Relaxed surfaces of CuNiZn2 (Fm-3m)

Miller indices refer to the conventional cell with roughly a = 5.8 Å. A slab's termination, or an adsorbate's site, needn't be the most stable one. Unless it was free, the lattice is the bulk crystal's, which may come from another functional.

A (110) slab (5 Cu, 5 Ni and 10 Zn atoms), relaxed in r2SCAN:
20
Lattice="4.0776 0 0 0 5.7666 0 0 0 22.2951" pbc="T T F"
Zn 2.039 1.498 6.963
Zn 2.039 4.268 6.963
Cu 0 0 7.143
Ni 0 2.883 7.238
Ni 2.039 0 9.022
Cu 2.039 2.883 9.118
Zn 0 1.43 9.15
Zn 0 4.336 9.15
Cu 0 0 11.148
Zn 2.039 1.41 11.148
Ni 0 2.883 11.148
Zn 2.039 4.357 11.148
Zn 0 1.43 13.145
Zn 0 4.336 13.145
Cu 2.039 2.883 13.177
Ni 2.039 0 13.273
Ni 0 2.883 15.057
Cu 0 0 15.152
Zn 2.039 1.498 15.332
Zn 2.039 4.268 15.332

A (110) slab with H added as an adsorbate (10 Cu, 1 H, 10 Ni and 20 Zn atoms), relaxed in r2SCAN with the first 24 atoms held:
41
Lattice="4.0776 5.7666 0 -4.0776 5.7666 0 0 0 22.2951" pbc="T T F"
Zn -2.039 4.268 5.713
Zn 2.039 4.268 5.713
Zn -2.039 7.265 5.713
Zn 2.039 7.265 5.713
Cu 0 0 5.893
Cu 0 5.767 5.893
Ni 0 2.883 5.988
Ni 0 8.65 5.988
Ni -2.039 5.767 7.772
Ni 2.039 5.767 7.772
Zn 0 1.43 7.9
Cu -2.039 2.883 7.868
Cu 2.039 2.883 7.868
Zn 0 4.336 7.9
Zn 0 7.197 7.9
Zn 0 10.103 7.9
Cu 0 0 9.898
Ni 0 2.883 9.898
Zn -2.039 4.357 9.898
Zn 2.039 4.357 9.898
Cu 0 5.767 9.898
Zn -2.039 7.176 9.898
Zn 2.039 7.176 9.898
Ni 0 8.65 9.898
Zn 0 1.427 11.863
Zn 0 4.319 11.921
Zn 0 7.198 11.899
Cu -2.039 8.642 11.922
Cu 2.039 8.642 11.922
Zn 0 10.127 11.901
Ni -2.036 5.784 12.012
Ni 2.036 5.784 12.012
Ni 0 2.798 13.848
Ni 0 8.686 13.805
Cu 0 0.029 13.922
Cu 0 5.755 13.909
Zn -2.026 4.274 14.047
Zn 2.026 4.274 14.047
Zn -1.983 7.263 14.074
Zn 1.983 7.263 14.074
H 0 1.528 14.844

A (110) slab with H added as an adsorbate (10 Cu, 1 H, 10 Ni and 20 Zn atoms), relaxed in r2SCAN with the first 24 atoms held:
41
Lattice="4.0776 5.7666 0 -4.0776 5.7666 0 0 0 22.2951" pbc="T T F"
Zn -2.039 4.268 5.713
Zn 2.039 4.268 5.713
Zn -2.039 7.265 5.713
Zn 2.039 7.265 5.713
Cu 0 0 5.893
Cu 0 5.767 5.893
Ni 0 2.883 5.988
Ni 0 8.65 5.988
Ni -2.039 5.767 7.772
Ni 2.039 5.767 7.772
Zn 0 1.43 7.9
Cu -2.039 2.883 7.868
Cu 2.039 2.883 7.868
Zn 0 4.336 7.9
Zn 0 7.197 7.9
Zn 0 10.103 7.9
Cu 0 0 9.898
Ni 0 2.883 9.898
Zn -2.039 4.357 9.898
Zn 2.039 4.357 9.898
Cu 0 5.767 9.898
Zn -2.039 7.176 9.898
Zn 2.039 7.176 9.898
Ni 0 8.65 9.898
Zn 0.016 1.434 11.868
Zn 0.016 4.333 11.867
Zn 0.029 7.192 11.897
Cu -2.019 8.649 11.909
Cu 2.037 8.65 11.943
Zn 0.029 10.107 11.9
Ni 2.078 5.747 12.046
Ni -1.999 5.788 12.047
Ni 0.069 2.885 13.776
Ni 0.084 8.645 13.844
Cu 0.104 5.707 13.878
Cu -3.974 5.825 13.88
Zn -1.958 4.271 14.075
Zn 2.14 4.275 14.075
Zn -1.94 7.258 14.079
Zn 2.123 7.262 14.076
H -0.88 8.612 15.053

A (110) slab with CH3 added as an adsorbate (1 C, 10 Cu, 3 H, 10 Ni and 20 Zn atoms), relaxed in r2SCAN with the first 24 atoms held:
44
Lattice="4.0776 5.7666 0 -4.0776 5.7666 0 0 0 22.2951" pbc="T T F"
Zn -2.039 4.268 5.713
Zn 2.039 4.268 5.713
Zn -2.039 7.265 5.713
Zn 2.039 7.265 5.713
Cu 0 0 5.893
Cu 0 5.767 5.893
Ni 0 2.883 5.988
Ni 0 8.65 5.988
Ni -2.039 5.767 7.772
Ni 2.039 5.767 7.772
Zn 0 1.43 7.9
Cu -2.039 2.883 7.868
Cu 2.039 2.883 7.868
Zn 0 4.336 7.9
Zn 0 7.197 7.9
Zn 0 10.103 7.9
Cu 0 0 9.898
Ni 0 2.883 9.898
Zn -2.039 4.357 9.898
Zn 2.039 4.357 9.898
Cu 0 5.767 9.898
Zn -2.039 7.176 9.898
Zn 2.039 7.176 9.898
Ni 0 8.65 9.898
Zn -0.003 1.461 11.922
Cu -2.036 2.884 11.919
Zn -0.003 4.305 11.936
Zn 0 7.194 11.865
Cu -2.035 8.648 11.91
Zn 0 10.108 11.862
Ni -2.045 5.777 12.029
Ni 2.033 5.769 12.021
Ni -0.015 8.659 13.77
Cu -0.026 5.808 13.878
Cu -0.02 11.5 13.866
Ni -0.016 2.851 14.023
Zn -2.063 4.276 14.038
Zn 2.029 4.28 14.023
Zn -2.037 7.265 14.043
Zn 1.995 7.256 14.036
C 0.163 2.707 15.987
H 1.026 2.147 16.354
H -0.728 2.227 16.397
H 0.226 3.717 16.397

A (110) slab with CH3 added as an adsorbate (1 C, 10 Cu, 3 H, 10 Ni and 20 Zn atoms), relaxed in r2SCAN with the first 24 atoms held:
44
Lattice="4.0776 5.7666 0 -4.0776 5.7666 0 0 0 22.2951" pbc="T T F"
Zn -2.039 4.268 5.713
Zn 2.039 4.268 5.713
Zn -2.039 7.265 5.713
Zn 2.039 7.265 5.713
Cu 0 0 5.893
Cu 0 5.767 5.893
Ni 0 2.883 5.988
Ni 0 8.65 5.988
Ni -2.039 5.767 7.772
Ni 2.039 5.767 7.772
Zn 0 1.43 7.9
Cu -2.039 2.883 7.868
Cu 2.039 2.883 7.868
Zn 0 4.336 7.9
Zn 0 7.197 7.9
Zn 0 10.103 7.9
Cu 0 0 9.898
Ni 0 2.883 9.898
Zn -2.039 4.357 9.898
Zn 2.039 4.357 9.898
Cu 0 5.767 9.898
Zn -2.039 7.176 9.898
Zn 2.039 7.176 9.898
Ni 0 8.65 9.898
Zn -0.019 1.442 11.892
Cu 2.034 2.881 11.905
Zn -0.022 4.29 11.944
Zn -0.026 7.193 11.893
Cu 2.014 8.647 11.906
Zn -0.016 10.15 11.898
Ni -2.054 5.787 12.004
Ni 2.009 5.78 11.995
Ni -0.118 8.713 13.783
Ni -0.126 2.751 13.948
Cu -0.134 5.745 13.902
Cu 3.951 5.817 13.938
Zn -2.138 4.265 14.012
Zn 1.913 4.297 14.007
Zn -2.084 7.269 14.043
Zn 1.812 7.255 13.998
C 0.356 1.636 15.668
H -0.162 0.727 16.01
H -0.205 2.483 16.089
H -2.755 7.403 16.187

A (110) slab with CH3 added as an adsorbate (1 C, 10 Cu, 3 H, 10 Ni and 20 Zn atoms), relaxed in r2SCAN with the first 24 atoms held:
44
Lattice="4.0776 5.7666 0 -4.0776 5.7666 0 0 0 22.2951" pbc="T T F"
Zn -2.039 4.268 5.713
Zn 2.039 4.268 5.713
Zn -2.039 7.265 5.713
Zn 2.039 7.265 5.713
Cu 0 0 5.893
Cu 0 5.767 5.893
Ni 0 2.883 5.988
Ni 0 8.65 5.988
Ni -2.039 5.767 7.772
Ni 2.039 5.767 7.772
Zn 0 1.43 7.9
Cu -2.039 2.883 7.868
Cu 2.039 2.883 7.868
Zn 0 4.336 7.9
Zn 0 7.197 7.9
Zn 0 10.103 7.9
Cu 0 0 9.898
Ni 0 2.883 9.898
Zn -2.039 4.357 9.898
Zn 2.039 4.357 9.898
Cu 0 5.767 9.898
Zn -2.039 7.176 9.898
Zn 2.039 7.176 9.898
Ni 0 8.65 9.898
Zn 0 1.444 11.899
Zn 0 7.19 11.894
Cu -2.026 8.654 11.896
Cu 2.026 8.654 11.896
Zn 0 10.149 11.892
Zn 0 4.286 11.951
Ni -2.032 5.775 12.005
Ni 2.032 5.775 12.005
Ni 0 8.725 13.78
Cu 0 0.043 13.935
Cu 0 5.738 13.911
Ni 0 2.715 13.987
Zn -2.02 4.274 14.019
Zn 2.02 4.274 14.019
Zn -1.934 7.266 13.998
Zn 1.934 7.266 13.998
C 0 1.738 15.762
H 0 0.649 15.958
H -0.882 2.119 16.283
H 0.882 2.119 16.283
